Relaxed structures from a DFT study of these cases:
- (ethylcyclopentadienyl)(pyrrolyl)ruthenium adsorbed on a full inhibitor layer of bis(dimethylamino)dimethylsilane (bound by SiMe2(NMe2)2 + H* → SiC4H12N* + C2H7N; 2.1 per nm²) on amorphous SiO2 with 4.1 OH per nm²
- the reaction O-[C4H12NSi]* + Ru(EtCp)(NC4H4) → O-Ru(NC4H4)* + [C4H12NSi]EtCp (Ru(EtCp)(NC4H4) = (ethylcyclopentadienyl)(pyrrolyl)ruthenium) at a full inhibitor layer of bis(dimethylamino)dimethylsilane (bound by SiMe2(NMe2)2 + H* → SiC4H12N* + C2H7N; 2.1 per nm²) on amorphous SiO2 with 4.1 OH per nm²
- the reaction O-H* + Ru(EtCp)(NC4H4) → O-Ru(EtCp)* + pyrrole (Ru(EtCp)(NC4H4) = (ethylcyclopentadienyl)(pyrrolyl)ruthenium) at a full inhibitor layer of bis(dimethylamino)dimethylsilane (bound by SiMe2(NMe2)2 + H* → SiC4H12N* + C2H7N; 2.1 per nm²) on amorphous SiO2 with 4.1 OH per nm²
- (ethylcyclopentadienyl)(pyrrolyl)ruthenium adsorbed on a full inhibitor layer of bis(dimethylamino)dimethylsilane (bound by SiMe2(NMe2)2 + H* → SiC4H12N* + C2H7N; 2.1 per nm²), less one molecule per cell, on amorphous SiO2 with 4.1 OH per nm²
- the reaction O-[C4H12NSi]* + Ru(EtCp)(NC4H4) → O-Ru(NC4H4)* + [C4H12NSi]EtCp (Ru(EtCp)(NC4H4) = (ethylcyclopentadienyl)(pyrrolyl)ruthenium) at a full inhibitor layer of bis(dimethylamino)dimethylsilane (bound by SiMe2(NMe2)2 + H* → SiC4H12N* + C2H7N; 2.1 per nm²), less one molecule per cell, on amorphous SiO2 with 4.1 OH per nm²
- the reaction O-H* + Ru(EtCp)(NC4H4) → O-Ru(EtCp)* + pyrrole (Ru(EtCp)(NC4H4) = (ethylcyclopentadienyl)(pyrrolyl)ruthenium) at a full inhibitor layer of bis(dimethylamino)dimethylsilane (bound by SiMe2(NMe2)2 + H* → SiC4H12N* + C2H7N; 2.1 per nm²), less one molecule per cell, on amorphous SiO2 with 4.1 OH per nm²

They can include metastable forms and reference structures, such as a clean host or a free molecule. Learned potentials proposed many of the starting structures, and made any amorphous part.

A slab (C12H37N3O60RuSi31), relaxed in r2SCAN+rVV10 with the first 34 atoms held:
144
Lattice="12.0481 0 0 -0.1842 12.0409 0 0 0 30" pbc="T T F"
H 6.495 8.504 6
H 1.397 2.37 6.221
H 5.891 4.253 6.189
H 11.44 11.547 6.235
O 0.269 11.591 6.618
O 0.771 2.226 6.933
O 8.161 3.645 7.092
H 10.633 4.226 7.212
Si 6.606 3.958 7.436
Si 6.571 8.685 7.449
Si 0.771 0.764 7.654
O 7.192 10.182 7.744
H 2.94 4.14 7.884
Si 9.444 3.98 8.027
O 5.941 2.668 8.148
O 7.549 7.546 8.092
O 5.076 8.57 8.086
O 2.237 0.405 8.21
O 6.488 5.182 8.481
O 9.145 0.083 8.704
O 11.695 0.874 8.784
O 9.067 5.368 8.81
O 3.884 10.753 8.875
O 9.703 2.679 8.951
Si 7.654 6.183 8.968
Si 7.948 10.878 9.001
Si 3.326 0.06 9.346
Si 10.2 1.178 9.301
Si 4.285 9.267 9.312
O 8.806 9.659 9.647
O 2.968 8.441 9.835
O 6.863 11.426 10.101
O 5.329 9.28 10.562
O 2.308 11.819 10.685
Si 3.005 4.299 9.337
O 2.992 5.894 9.485
O 4.471 1.165 9.661
Si 5.363 2.518 9.668
O 4.379 3.749 9.987
O 1.799 3.606 10.171
O 7.302 6.465 10.515
Si 2.841 7.03 10.591
O 6.526 2.63 10.81
O 10.35 1.09 10.897
Si 9.2 9.472 11.211
O 1.413 6.81 11.331
O 10.689 10.001 11.443
O 11.728 3.262 11.573
O 4.134 7.046 11.587
Si 1.291 3.318 11.686
O 9.014 7.962 11.732
Si 7.109 11.484 11.707
O 9.049 3.163 11.79
Si 10.457 2.335 11.941
Si 4.981 8.406 11.921
O 7.976 0.852 12.01
Si 7.617 2.42 11.996
Si 7.678 7.07 11.957
Si 2.01 0.302 12.132
O 8.168 10.341 12.108
O 1.981 1.936 12.227
O 0.321 11.837 12.316
O 6.412 7.946 12.524
O 1.672 4.581 12.671
Si 11.461 10.584 12.736
Si 1.151 6.127 12.787
O 5.878 11.341 12.752
O 4.005 9.262 12.882
O 8.002 5.913 13.016
O 0.365 9.352 13.183
O 2.751 11.627 13.26
O 10.742 1.756 13.402
H 4.892 5.778 13.404
O 11.684 6.165 13.377
O 7.105 2.701 13.512
O 1.929 7.156 13.8
O 10.408 11.152 13.837
H 5.213 4.11 13.865
Si 3.365 10.294 13.96
C 4.799 5.057 14.216
Si 1.147 8.51 14.322
H 3.729 4.92 14.393
H 7.926 10.232 14.414
Si 5.95 11.287 14.406
Si 10.362 0.615 14.491
Si 8.505 5.758 14.552
O 8.769 0.859 14.758
Si 7.451 1.788 14.842
O 9.239 4.338 14.772
Si 11.231 6.612 14.901
O 9.64 6.893 14.868
O 2.276 9.514 14.885
O 7.111 10.291 14.925
O 6.227 0.744 15.004
O 4.544 10.732 14.957
O -0.003 7.973 15.331
H 8.79 3.764 15.424
O 7.249 5.951 15.542
Si 5.64 5.662 15.742
H 5.256 8.066 15.745
O 11.247 0.776 15.791
H 4.251 3.081 15.874
O 11.651 5.477 15.948
O 7.58 2.747 16.136
H 0.564 2.771 16.391
H 6.821 3.401 16.376
H 3.842 7.245 16.409
C 4.933 7.245 16.393
C 4.556 3.31 16.894
N 5.614 4.324 16.9
H 2.417 5.454 16.929
H 10.965 3.02 17.041
H 4.935 2.386 17.341
C 0.009 3.136 17.255
H 8.123 11.719 17.281
Si 0.078 5.001 17.435
H 9.358 5.07 17.424
H 5.291 7.476 17.399
H 3.676 3.626 17.464
Ru 10.748 1.086 17.671
C 1.776 5.653 17.791
H 1.743 6.736 17.932
C 8.985 0.018 18.051
H 0.313 2.624 18.181
H 6.831 5.389 18.243
C 6.031 4.649 18.264
H 10.255 10.369 18.327
C 9.608 5.277 18.467
H 8.29 2.114 18.551
N 11.022 5.57 18.61
C 9.909 11.355 18.595
C 8.984 1.303 18.71
H 2.244 5.205 18.669
H 6.41 3.753 18.767
H 9.009 6.14 18.783
H 5.201 5.047 18.861
H 9.303 4.411 19.073
C 10.689 0.21 19.56
N 9.991 1.396 19.663
C 11.394 5.84 19.984
H 0.404 6.091 20.057
H 11.551 0.025 20.184
H 10.823 6.693 20.372
H 11.196 4.983 20.643

A molecule (C11H21NSi), relaxed in r2SCAN+rVV10:
34
C11H21NSi
Si 0.59 0.891 -0.451
C -0.527 2.286 0.063
H 0.049 3.16 0.376
H -1.147 2.574 -0.788
H -1.202 2.009 0.874
C 1.766 1.432 -1.802
H 2.286 0.591 -2.266
H 2.522 2.112 -1.404
H 1.222 1.952 -2.593
C 2.592 -0.596 0.731
N 1.503 0.34 0.903
C 1.285 0.69 2.287
H 3.549 -0.166 1.06
H 2.431 -1.516 1.31
H 2.703 -0.88 -0.317
H 1.021 -0.19 2.892
H 0.48 1.418 2.383
H 2.189 1.13 2.73
C -0.473 -0.541 -1.18
C -1.653 -0.765 -0.301
C -1.591 -1.267 1.104
C -0.784 -2.556 1.262
C -2.763 -0.363 -0.979
C -2.395 0.063 -2.308
C -1.054 -0.075 -2.462
H 0.227 -1.38 -1.26
H -2.612 -1.419 1.464
H -1.148 -0.503 1.755
H -0.785 -2.896 2.299
H 0.254 -2.402 0.962
H -1.198 -3.353 0.641
H -3.768 -0.356 -0.578
H -3.086 0.431 -3.054
H -0.479 0.143 -3.35

A slab (C19H47N3O60RuSi31), relaxed in r2SCAN+rVV10 with the first 34 atoms held:
161
Lattice="12.0481 0 0 -0.1842 12.0409 0 0 0 30" pbc="T T F"
H 6.495 8.504 6
H 1.397 2.37 6.221
H 5.891 4.253 6.189
H 11.44 11.547 6.235
O 0.269 11.591 6.618
O 0.771 2.226 6.933
O 8.161 3.645 7.092
H 10.633 4.226 7.212
Si 6.606 3.958 7.436
Si 6.571 8.685 7.449
Si 0.771 0.764 7.654
O 7.192 10.182 7.744
H 2.94 4.14 7.884
Si 9.444 3.98 8.027
O 5.941 2.668 8.148
O 7.549 7.546 8.092
O 5.076 8.57 8.086
O 2.237 0.405 8.21
O 6.488 5.182 8.481
O 9.145 0.083 8.704
O 11.695 0.874 8.784
O 9.067 5.368 8.81
O 3.884 10.753 8.875
O 9.703 2.679 8.951
Si 7.654 6.183 8.968
Si 7.948 10.878 9.001
Si 3.326 0.06 9.346
Si 10.2 1.178 9.301
Si 4.285 9.267 9.312
O 8.806 9.659 9.647
O 2.968 8.441 9.835
O 6.863 11.426 10.101
O 5.329 9.28 10.562
O 2.308 11.819 10.685
Si 3.021 4.295 9.33
O 3.01 5.89 9.469
O 4.472 1.164 9.66
Si 5.366 2.513 9.664
O 4.391 3.748 9.99
O 1.814 3.583 10.147
O 7.318 6.454 10.525
Si 2.848 7.023 10.578
O 6.554 2.616 10.778
O 10.339 1.079 10.899
Si 9.184 9.482 11.224
O 1.403 6.798 11.284
O 11.737 3.26 11.53
O 10.651 10.038 11.528
O 4.131 7.032 11.583
Si 1.307 3.31 11.663
O 9.007 7.968 11.738
Si 7.09 11.494 11.704
O 9.058 3.166 11.826
Si 10.48 2.329 11.916
Si 4.969 8.398 11.917
O 7.972 0.855 12.044
Si 7.6 2.42 12
Si 7.663 7.086 11.968
Si 2 0.284 12.14
O 8.136 10.344 12.108
O 1.963 1.92 12.219
O 0.312 11.819 12.363
O 6.405 7.97 12.516
O 1.696 4.579 12.628
Si 1.165 6.123 12.746
O 5.834 11.366 12.712
Si 11.397 10.626 12.839
O 3.985 9.258 12.86
O 7.958 5.969 13.075
O 2.742 11.612 13.266
O 10.748 1.828 13.406
O 11.706 6.124 13.353
O 0.221 9.369 13.367
O 7.068 2.782 13.48
H 9.311 3.875 13.594
O 1.931 7.183 13.73
O 10.341 11.273 13.908
Si 3.368 10.276 13.957
Si 1.133 8.477 14.368
H 7.973 10.363 14.351
Si 5.947 11.335 14.366
Si 10.315 0.748 14.54
O 9.281 4.222 14.495
Si 8.566 5.678 14.549
O 7.146 10.362 14.846
O 6.218 0.789 14.938
O 8.756 1.085 14.855
Si 7.362 1.933 14.871
Si 11.299 6.47 14.919
O 9.712 6.776 14.932
O 2.283 9.489 14.881
O 4.563 10.728 14.929
H 1.813 3.112 15.145
H 5.807 8.211 15.286
O 0.087 7.798 15.409
H 2.627 4.637 15.512
H 4.611 6.94 15.566
O 7.428 5.646 15.681
O 11.258 0.854 15.822
O 11.665 5.244 15.874
C 2.089 3.793 15.954
H 7.197 3.826 16.062
C 5.355 7.578 16.053
O 7.183 2.86 16.165
H 11.427 1.737 16.274
H 3.862 0.437 16.383
H 2.788 3.27 16.61
H 4.844 8.233 16.763
Si 0.598 4.39 16.872
Si 6.686 6.583 16.867
H 8.436 8.339 16.908
H 9.808 3.869 17.014
H 6.399 10.179 17.084
H 2.453 10.296 17.242
C 3.799 0.688 17.43
N 11.69 3.012 17.394
H 5.094 2.507 17.567
C 8.049 7.601 17.614
C 10.309 3.294 17.792
H 4.018 6.098 17.761
H 7.954 0.344 17.92
H 9.761 2.355 17.915
H 8.887 6.97 17.921
H 1.051 11.078 17.932
N 6.009 5.469 17.979
H 1.547 6.388 17.956
C 4.452 1.791 18.061
H 1.353 1.994 18.109
C 6.442 10.586 18.081
C 2.079 10.763 18.156
C 1.034 5.489 18.307
C 0.321 2.19 18.405
C 2.904 11.982 18.423
H 11.861 1.226 18.497
H 7.888 4.663 18.461
C 4.651 5.57 18.474
H 7.681 8.134 18.493
C 7.175 11.721 18.529
H 4.224 4.571 18.626
H 10.255 3.843 18.744
H 0.138 5.814 18.841
C 6.878 4.723 18.871
Ru 5.026 11.991 18.904
H 6.522 3.693 18.995
H 1.693 4.99 19.021
H 1.467 8.878 19.021
N 5.798 9.954 19.13
C 2.076 9.743 19.289
H 0.327 2.67 19.393
H 4.596 6.107 19.433
C 4.131 1.743 19.455
H 3.094 9.406 19.494
C 3.293 0.605 19.678
H 6.941 5.185 19.867
C 6.956 11.795 19.934
H 4.471 2.437 20.21
H 1.661 10.163 20.208
C 6.104 10.699 20.256
H 2.891 0.296 20.631
H 7.542 0.482 20.62
H 5.739 10.4 21.226

A slab (C19H47N3O60RuSi31), relaxed in r2SCAN+rVV10 with the first 34 atoms held:
161
Lattice="12.0481 0 0 -0.1842 12.0409 0 0 0 30" pbc="T T F"
H 6.495 8.504 6
H 1.397 2.37 6.221
H 5.891 4.253 6.189
H 11.44 11.547 6.236
O 0.269 11.591 6.618
O 0.771 2.226 6.933
O 8.161 3.645 7.092
H 10.633 4.226 7.212
Si 6.606 3.958 7.436
Si 6.571 8.685 7.449
Si 0.771 0.764 7.654
O 7.192 10.182 7.744
H 2.94 4.14 7.884
Si 9.444 3.98 8.027
O 5.941 2.668 8.148
O 7.549 7.546 8.092
O 5.076 8.57 8.086
O 2.237 0.405 8.21
O 6.488 5.182 8.481
O 9.145 0.083 8.704
O 11.695 0.874 8.784
O 9.067 5.368 8.81
O 3.884 10.753 8.875
O 9.703 2.679 8.951
Si 7.654 6.183 8.968
Si 7.948 10.878 9.001
Si 3.326 0.06 9.346
Si 10.2 1.178 9.301
Si 4.285 9.267 9.312
O 8.806 9.659 9.647
O 2.968 8.441 9.835
O 6.863 11.426 10.101
O 5.329 9.28 10.562
O 2.308 11.819 10.685
Si 3.002 4.294 9.334
O 2.986 5.889 9.485
O 4.472 1.166 9.663
Si 5.363 2.52 9.667
O 4.375 3.748 9.987
O 1.795 3.584 10.155
O 7.311 6.46 10.52
Si 2.843 7.028 10.589
O 6.532 2.648 10.799
O 10.366 1.107 10.9
Si 9.196 9.475 11.212
O 1.413 6.809 11.328
O 10.693 9.989 11.437
O 11.74 3.282 11.597
O 4.134 7.042 11.587
Si 1.307 3.312 11.68
O 9.012 7.967 11.737
Si 7.108 11.496 11.707
O 9.055 3.171 11.803
Si 10.466 2.35 11.946
Si 4.982 8.403 11.919
O 7.981 0.868 11.981
Si 7.615 2.433 11.991
Si 7.678 7.072 11.963
Si 2.01 0.293 12.133
O 8.171 10.355 12.105
O 1.976 1.924 12.225
O 0.326 11.812 12.327
O 6.412 7.948 12.523
O 1.739 4.573 12.643
Si 11.46 10.562 12.735
Si 1.195 6.108 12.783
O 5.875 11.371 12.752
O 4.011 9.263 12.881
O 8.003 5.932 13.04
O 0.336 9.323 13.216
O 2.751 11.621 13.26
O 10.766 1.758 13.41
O 11.748 6.097 13.413
O 7.077 2.712 13.499
H 4.859 5.981 13.728
O 1.972 7.153 13.78
O 10.39 11.139 13.82
Si 3.37 10.292 13.959
H 5.178 4.289 14.09
Si 1.168 8.482 14.323
Si 10.307 0.606 14.441
Si 5.938 11.311 14.409
C 4.805 5.225 14.512
H 7.928 10.289 14.453
Si 8.566 5.756 14.551
O 8.717 0.831 14.666
O 9.282 4.317 14.685
Si 7.43 1.801 14.829
H 3.748 5.096 14.754
Si 11.291 6.537 14.94
O 9.713 6.88 14.86
O 2.281 9.506 14.882
O 7.08 10.289 14.908
O 6.198 0.768 15.009
O 4.537 10.739 14.961
H 1.9 3.601 15.121
H 8.945 3.768 15.415
O 0.062 7.908 15.358
H 0.462 2.647 15.478
O 7.378 5.978 15.613
O 11.121 0.757 15.814
C 1.28 3.208 15.932
O 11.628 5.434 16.036
Si 5.792 5.749 15.983
H 10.21 9.43 15.999
O 7.65 2.728 16.125
H 5.571 8.18 16.109
H 4.281 3.271 16.244
H 6.948 3.407 16.424
H 10.724 0.158 16.517
H 1.876 2.497 16.508
H 2.549 6.017 16.61
C 5.252 7.351 16.749
C 9.554 9.743 16.797
H 4.173 7.425 16.884
Si 0.63 4.583 16.992
N 5.846 4.389 17.104
H 10.748 2.639 17.193
C 4.752 3.424 17.214
H 8.258 7.98 17.218
N 9.606 11.034 17.298
H 2.265 11.239 17.259
H 1.148 9.039 17.426
C 8.532 8.999 17.442
H 5.147 2.459 17.549
C 1.966 5.776 17.503
H 0.527 11.482 17.465
H 5.722 7.502 17.724
H 3.984 3.741 17.927
H 1.564 6.717 17.882
C 1.431 11.109 17.95
C 10.756 3.058 18.199
H 7.322 5.324 18.278
H 2.653 5.378 18.251
C 1.284 9.64 18.328
C 8.625 11.117 18.271
H 9.785 3.545 18.377
N 11.859 3.985 18.369
C 6.483 4.636 18.398
C 7.937 9.88 18.387
H 11.667 7.234 18.737
H 8.626 0.006 18.786
H 6.873 3.698 18.806
H 2.216 9.288 18.789
H 1.625 11.731 18.827
H 10.841 2.216 18.901
Ru 10.077 9.624 18.884
H 5.781 5.061 19.126
H 7.117 9.664 19.053
C 0.157 9.341 19.267
C 11.515 8.091 19.375
C 11.925 4.538 19.701
H 0.707 5.237 19.797
H 11.002 5.074 19.971
C 11.652 10.21 20.268
H 0.018 3.742 20.444
C 10.551 8.187 20.426
H -0.105 11.235 20.44
H 9.876 7.407 20.743
C 10.642 9.5 20.982
H 10.042 9.89 21.79

A slab (C19H47N3O60RuSi31), relaxed in r2SCAN+rVV10 with the first 34 atoms held:
161
Lattice="12.0481 0 0 -0.1842 12.0409 0 0 0 30" pbc="T T F"
H 6.495 8.504 6
H 1.397 2.37 6.221
H 5.891 4.253 6.189
H 11.44 11.547 6.236
O 0.269 11.591 6.618
O 0.771 2.226 6.933
O 8.161 3.645 7.092
H 10.633 4.226 7.212
Si 6.606 3.958 7.436
Si 6.571 8.685 7.449
Si 0.771 0.764 7.654
O 7.192 10.182 7.744
H 2.94 4.14 7.884
Si 9.444 3.98 8.027
O 5.941 2.668 8.148
O 7.549 7.546 8.092
O 5.076 8.57 8.086
O 2.237 0.405 8.21
O 6.488 5.182 8.481
O 9.145 0.083 8.704
O 11.695 0.874 8.784
O 9.067 5.368 8.81
O 3.884 10.753 8.875
O 9.703 2.679 8.951
Si 7.654 6.183 8.968
Si 7.948 10.878 9.001
Si 3.326 0.06 9.346
Si 10.2 1.178 9.301
Si 4.285 9.267 9.312
O 8.806 9.659 9.647
O 2.968 8.441 9.835
O 6.863 11.426 10.101
O 5.329 9.28 10.562
O 2.308 11.819 10.685
Si 3.008 4.294 9.331
O 3.016 5.891 9.461
O 4.473 1.163 9.662
Si 5.363 2.516 9.666
O 4.375 3.742 9.99
O 1.796 3.602 10.16
O 7.311 6.46 10.519
Si 2.857 7.021 10.571
O 6.533 2.641 10.794
O 10.351 1.104 10.902
Si 9.191 9.476 11.214
O 1.42 6.792 11.287
O 10.681 10.004 11.454
O 11.73 3.273 11.577
O 4.141 7.033 11.578
Si 1.297 3.312 11.678
O 9.01 7.967 11.738
Si 7.1 11.491 11.708
O 9.042 3.168 11.812
Si 10.456 2.351 11.945
Si 4.982 8.397 11.916
O 7.963 0.864 12.003
Si 7.601 2.432 11.998
Si 7.677 7.07 11.963
Si 2.004 0.291 12.133
O 8.163 10.352 12.106
O 1.971 1.924 12.221
O 0.317 11.821 12.332
O 6.409 7.944 12.524
O 1.705 4.572 12.653
Si 1.171 6.114 12.742
O 5.865 11.348 12.748
Si 11.437 10.585 12.755
O 3.998 9.251 12.871
O 8.002 5.927 13.037
O 0.304 9.345 13.25
O 11.698 6.157 13.304
O 2.741 11.61 13.262
O 10.76 1.78 13.416
O 7.041 2.724 13.495
H 4.787 5.936 13.748
O 1.942 7.153 13.749
O 10.369 11.176 13.836
Si 3.36 10.276 13.954
H 5.073 4.258 14.198
Si 1.148 8.475 14.323
Si 5.931 11.297 14.404
Si 10.285 0.645 14.456
H 7.953 10.331 14.506
C 4.733 5.226 14.576
Si 8.529 5.756 14.561
O 8.699 0.888 14.689
O 9.196 4.301 14.74
Si 7.38 1.819 14.832
H 3.678 5.14 14.846
Si 11.289 6.509 14.862
O 9.709 6.843 14.872
O 2.277 9.483 14.877
O 7.086 10.299 14.924
O 6.168 0.76 14.989
O 4.534 10.711 14.954
O 0.046 7.868 15.347
H 8.82 3.763 15.461
O 7.331 6.041 15.595
O 11.096 0.787 15.839
H 1.934 3.374 15.783
O 11.721 5.313 15.817
Si 5.759 5.808 15.998
H 5.312 8.214 16.026
O 7.538 2.736 16.144
H 0.545 2.403 16.246
H 10.322 9.118 16.301
H 10.704 0.109 16.461
H 4.184 3.393 16.481
H 6.837 3.42 16.461
C 1.257 3.145 16.611
C 5.19 7.403 16.75
H 0.437 10.692 16.936
H 2.4 6.101 16.967
C 9.588 9.553 16.96
H 1.876 11.71 16.962
H 4.144 7.385 17.061
N 9.469 10.927 17.082
N 5.851 4.48 17.162
Si 0.416 4.699 17.158
H 1.841 2.688 17.414
C 4.661 3.669 17.419
H 5.799 7.662 17.619
C 1.272 11.021 17.556
H 10.886 2.433 17.733
C 1.61 6.015 17.718
C 8.605 8.901 17.747
H 1.131 6.995 17.777
H 8.449 7.836 17.809
H 1.892 10.149 17.778
H 4.951 2.745 17.93
H 9.471 3.467 17.931
C 8.414 11.158 17.948
H 3.926 4.189 18.046
H 8.272 0.124 18.157
H 7.452 5.381 18.187
C 10.457 3.22 18.352
N 11.335 4.376 18.409
C 6.568 4.779 18.403
C 7.853 9.927 18.382
H 0.421 0.578 18.566
H 2.076 5.792 18.68
H 9.801 5.815 18.732
C 0.769 11.698 18.824
H 6.903 3.85 18.874
H 7.008 9.806 19.04
Ru 9.969 10.105 19.019
H 5.94 5.322 19.121
C 10.752 5.464 19.166
H 11.429 6.318 19.207
H 0.501 8.753 19.186
H 10.291 2.816 19.36
H 1.625 12.004 19.44
C -0.145 9.417 19.739
C -0.134 10.846 19.66
H 10.543 5.149 20.197
C 10.9 11.325 20.552
H 10.846 0.323 20.721
C 10.885 9.02 20.659
H 10.635 8.007 20.935
C 10.266 10.204 21.167
H 9.466 10.24 21.889

A slab (C8H34N2O60Si31), relaxed in r2SCAN+rVV10 with the first 34 atoms held:
135
Lattice="12.0481 0 0 -0.1842 12.0409 0 0 0 27.5" pbc="T T F"
H 6.495 8.504 6
H 1.397 2.37 6.221
H 5.891 4.253 6.189
H 11.44 11.547 6.235
O 0.269 11.591 6.618
O 0.771 2.226 6.933
O 8.161 3.645 7.092
H 10.633 4.226 7.212
Si 6.606 3.958 7.436
Si 6.571 8.685 7.449
Si 0.771 0.764 7.654
O 7.192 10.182 7.743
H 2.94 4.14 7.884
Si 9.444 3.98 8.027
O 5.941 2.668 8.148
O 7.549 7.546 8.092
O 5.076 8.57 8.086
O 2.237 0.405 8.21
O 6.488 5.182 8.481
O 9.145 0.083 8.704
O 11.695 0.874 8.784
O 9.067 5.368 8.81
O 3.884 10.753 8.875
O 9.703 2.679 8.951
Si 7.654 6.183 8.968
Si 7.948 10.878 9
Si 3.326 0.06 9.347
Si 10.2 1.178 9.301
Si 4.285 9.267 9.312
O 8.806 9.659 9.647
O 2.968 8.441 9.835
O 6.863 11.426 10.101
O 5.329 9.28 10.562
O 2.308 11.819 10.685
Si 3.008 4.295 9.335
O 3.013 5.892 9.47
O 4.473 1.162 9.661
Si 5.365 2.515 9.668
O 4.376 3.741 9.99
O 1.795 3.606 10.166
O 7.303 6.467 10.514
Si 2.856 7.023 10.579
O 6.534 2.627 10.801
O 10.353 1.099 10.901
Si 9.191 9.471 11.212
O 1.425 6.796 11.304
O 10.68 10.006 11.445
O 11.731 3.265 11.592
O 4.143 7.037 11.582
Si 1.298 3.318 11.686
O 9.009 7.963 11.735
Si 7.1 11.489 11.708
O 9.044 3.161 11.811
Si 10.455 2.342 11.948
Si 4.982 8.401 11.919
O 7.972 0.855 12.018
Si 7.604 2.425 12.007
Si 7.673 7.068 11.96
Si 2.01 0.298 12.131
O 8.165 10.348 12.109
O 1.977 1.93 12.223
O 0.319 11.831 12.327
O 6.413 7.953 12.525
O 1.703 4.576 12.662
Si 11.459 10.575 12.734
O 5.864 11.343 12.743
Si 1.174 6.12 12.763
O 3.996 9.256 12.873
O 7.992 5.912 13.019
O 0.348 9.344 13.2
O 11.705 6.165 13.33
O 2.742 11.622 13.263
O 10.749 1.751 13.414
O 7.057 2.714 13.506
H 4.757 5.924 13.773
O 1.951 7.158 13.768
O 10.409 11.148 13.85
Si 3.363 10.287 13.955
H 5.038 4.247 14.232
Si 1.154 8.487 14.316
H 7.875 10.168 14.331
Si 5.941 11.293 14.401
Si 10.286 0.608 14.454
Si 8.521 5.764 14.548
C 4.707 5.22 14.606
O 8.735 0.908 14.749
O 9.204 4.317 14.741
O 9.682 6.877 14.83
Si 7.395 1.824 14.855
H 3.655 5.141 14.889
Si 11.263 6.562 14.873
O 2.268 9.512 14.879
O 7.109 10.299 14.898
O 6.197 0.75 14.992
O 4.538 10.723 14.952
O 0.025 7.925 15.327
H 8.819 3.785 15.462
O 7.313 6.04 15.568
H 1.944 3.532 15.68
O 11.102 0.737 15.851
O 11.666 5.4 15.879
H 0.53 2.555 16.043
Si 5.755 5.807 16.012
H 5.148 8.182 16.012
H 11.752 0.062 16.052
O 7.537 2.761 16.147
C 1.259 3.238 16.481
H 4.204 3.376 16.515
H 6.834 3.444 16.479
C 5.197 7.399 16.774
H 2.373 6.194 16.97
H 1.826 2.695 17.238
N 5.867 4.482 17.177
Si 0.423 4.745 17.164
H 4.218 7.331 17.249
C 4.682 3.669 17.449
H 10.821 2.503 17.546
H 5.918 7.735 17.523
C 1.625 6.038 17.752
H 9.475 3.603 17.862
H 1.14 7.001 17.922
H 4.978 2.756 17.975
H 3.945 4.195 18.068
C 10.442 3.246 18.246
H 7.466 5.41 18.185
N 11.393 4.331 18.429
C 6.592 4.798 18.412
H 2.144 5.747 18.667
H 6.939 3.874 18.885
H 9.975 5.823 18.97
H 5.962 5.339 19.129
H 10.25 2.743 19.201
C 10.89 5.336 19.344
H 11.635 6.112 19.522
H 10.646 4.88 20.31
